Relaxed point defects in In8Te12S3 (C2/c)

Each is one defect in a periodic cell, named by the atoms that it adds and removes. Nearby atoms may have rearranged, and its site needn't be the most stable one. Unless it was free, the lattice is the bulk crystal's, which may come from another functional.

S in place of one Te atom (In32S13Te47, charge -2), relaxed in r2SCAN+rVV10:
92
Lattice="-14.4234 0 -0.028 0 14.45 0 -6.9242 7.225 -14.2768" pbc="T T T"
Te -14.146 12.991 -14.147
S -17.927 14.439 -14.087
Te -6.93 20.178 -14.086
S -10.66 7.266 -14
Te -14.205 9.465 -13.993
Te -7.001 16.706 -13.897
In -18.93 8.672 -13.063
In -8.892 13.128 -13.001
In -16.149 20.335 -13.031
In -11.684 15.932 -12.947
Te -10.649 10.884 -12.793
In -19.376 12.672 -12.786
Te -17.876 18.084 -12.792
Te -17.318 10.861 -12.736
In -12.105 19.986 -12.738
In -8.376 9.278 -12.095
In -15.599 16.483 -12.053
Te -10.225 18.104 -12.032
Te -19.257 7.027 -10.84
S -6.942 10.837 -10.814
Te -12.143 14.23 -10.774
Te -9.071 7.006 -10.679
Te -15.758 7.432 -10.71
Te -12.785 7.427 -10.718
Te -16.398 14.188 -10.702
Te -5.394 14.523 -10.652
Te -8.35 14.625 -10.673
S -14.228 18.033 -10.685
In -5.458 9.363 -9.434
Te -10.91 10.887 -9.331
In -12.81 16.49 -9.339
Te -18.152 18.095 -9.307
Te -17.622 10.848 -9.014
In -16.301 5.575 -8.614
In -9.002 12.753 -8.643
Te -10.55 18.106 -8.637
In -9.457 8.684 -8.492
In -16.669 15.883 -8.499
In -12.27 5.909 -8.401
In -4.866 12.894 -8.303
Te -14.245 9.56 -7.515
Te -7.028 16.652 -7.52
S -17.803 7.287 -7.402
S -10.538 14.409 -7.378
Te -7.053 5.819 -7.34
Te -14.324 12.872 -7.272
Te -7.013 8.797 -7.044
Te -14.286 15.86 -6.971
S -10.807 7.287 -6.909
S -3.555 14.47 -6.867
Te -14.331 5.056 -6.78
Te -7.065 12.122 -6.777
In -16.485 8.9 -5.99
In -9.079 15.794 -5.884
In -4.672 5.823 -5.8
In -11.891 12.997 -5.801
In -5.07 16.178 -5.66
Te -10.803 3.597 -5.628
In -12.335 8.955 -5.616
S -3.369 10.801 -5.255
Te -3.182 3.621 -4.985
In -8.525 5.213 -4.965
Te -10.402 10.811 -4.972
In -15.888 12.25 -4.888
Te -15.97 7.19 -3.679
S -7.098 3.662 -3.636
Te -13.018 7.06 -3.627
Te -4.974 7.512 -3.605
Te -8.54 14.253 -3.594
Te -5.562 14.257 -3.609
Te -12.311 14.685 -3.631
Te -9.205 7.461 -3.524
S -14.34 10.825 -3.531
Te -2.13 14.59 -3.508
Te -11.103 3.573 -2.339
In -5.744 5.213 -2.246
In -12.96 12.402 -2.222
Te -4.072 10.816 -1.714
In -9.243 1.68 -1.573
Te -3.475 3.605 -1.513
In -2.026 9.004 -1.524
Te -10.698 10.791 -1.508
In -9.682 5.754 -1.353
In -5.196 1.344 -1.282
In -12.481 8.562 -1.301
In -2.456 12.97 -1.26
Te -14.387 5.003 -0.428
Te -7.141 12.203 -0.32
S -10.69 14.402 -0.322
Te -14.448 1.461 -0.246
S -3.45 7.241 -0.218
Te -7.208 8.713 -0.167

S in place of one Te atom (In32S13Te47, charge -1, atomic moments summing to 0.6 μB), relaxed in r2SCAN+rVV10:
92
Lattice="-14.4234 0 -0.028 0 14.45 0 -6.9242 7.225 -14.2768" pbc="T T T"
Te -14.139 12.986 -14.13
S -17.9 14.437 -14.066
Te -6.931 20.174 -14.101
S -10.668 7.251 -14.009
Te -14.191 9.472 -13.963
Te -6.987 16.712 -13.9
In -18.944 8.652 -13.036
In -8.905 13.122 -13.009
In -16.14 20.329 -13.025
In -11.702 15.918 -12.941
Te -10.663 10.887 -12.786
In -19.394 12.724 -12.779
Te -17.878 18.084 -12.8
In -12.126 19.982 -12.75
Te -17.401 10.858 -12.409
In -8.389 9.276 -12.101
In -15.602 16.501 -12.069
Te -10.25 18.099 -12.014
Te -19.283 6.996 -10.828
S -6.943 10.82 -10.809
Te -12.104 14.233 -10.755
Te -9.079 7.012 -10.678
Te -15.72 7.416 -10.709
Te -12.762 7.429 -10.719
Te -16.348 14.216 -10.707
Te -8.402 14.622 -10.677
Te -5.448 14.581 -10.667
S -14.217 18.038 -10.698
In -5.527 9.304 -9.423
Te -10.922 10.888 -9.331
In -12.829 16.492 -9.336
Te -18.144 18.097 -9.308
Te -17.662 10.856 -8.985
Te -10.55 18.102 -8.656
In -16.302 5.579 -8.605
In -9.019 12.753 -8.629
In -9.471 8.685 -8.491
In -16.669 15.888 -8.497
In -12.287 5.906 -8.397
In -4.935 12.973 -8.357
Te -14.236 9.538 -7.517
Te -7.018 16.672 -7.527
S -17.788 7.297 -7.396
S -10.531 14.417 -7.374
Te -7.051 5.797 -7.342
Te -14.303 12.904 -7.273
Te -7.025 8.768 -7.032
Te -14.285 15.878 -6.961
S -10.81 7.275 -6.911
S -3.567 14.458 -6.887
Te -14.335 5.024 -6.774
Te -7.059 12.13 -6.787
In -16.414 8.817 -5.935
In -9.063 15.798 -5.888
In -4.666 5.834 -5.794
In -11.878 13.005 -5.79
Te -10.803 3.592 -5.658
In -5.069 16.178 -5.661
In -12.322 8.96 -5.626
S -3.361 10.812 -5.546
Te -3.185 3.624 -4.99
In -8.526 5.194 -4.969
Te -10.388 10.811 -4.977
In -15.9 12.272 -4.932
Te -15.925 7.149 -3.654
S -7.105 3.658 -3.623
Te -12.969 7.069 -3.617
Te -5.008 7.508 -3.595
S -14.376 10.837 -3.562
Te -8.542 14.256 -3.592
Te -5.573 14.261 -3.606
Te -12.313 14.69 -3.621
Te -9.24 7.456 -3.55
Te -2.11 14.596 -3.519
Te -11.09 3.583 -2.225
In -5.741 5.207 -2.238
In -12.967 12.393 -2.245
Te -3.997 10.811 -1.904
In -9.208 1.681 -1.561
Te -3.475 3.605 -1.505
In -2.009 8.979 -1.518
Te -10.688 10.793 -1.515
In -9.641 5.787 -1.36
In -5.2 1.348 -1.275
In -12.454 8.561 -1.286
In -2.446 12.975 -1.278
Te -14.382 4.996 -0.415
Te -7.15 12.197 -0.338
S -10.671 14.424 -0.298
Te -14.436 1.454 -0.241
S -3.459 7.245 -0.225
Te -7.208 8.714 -0.17
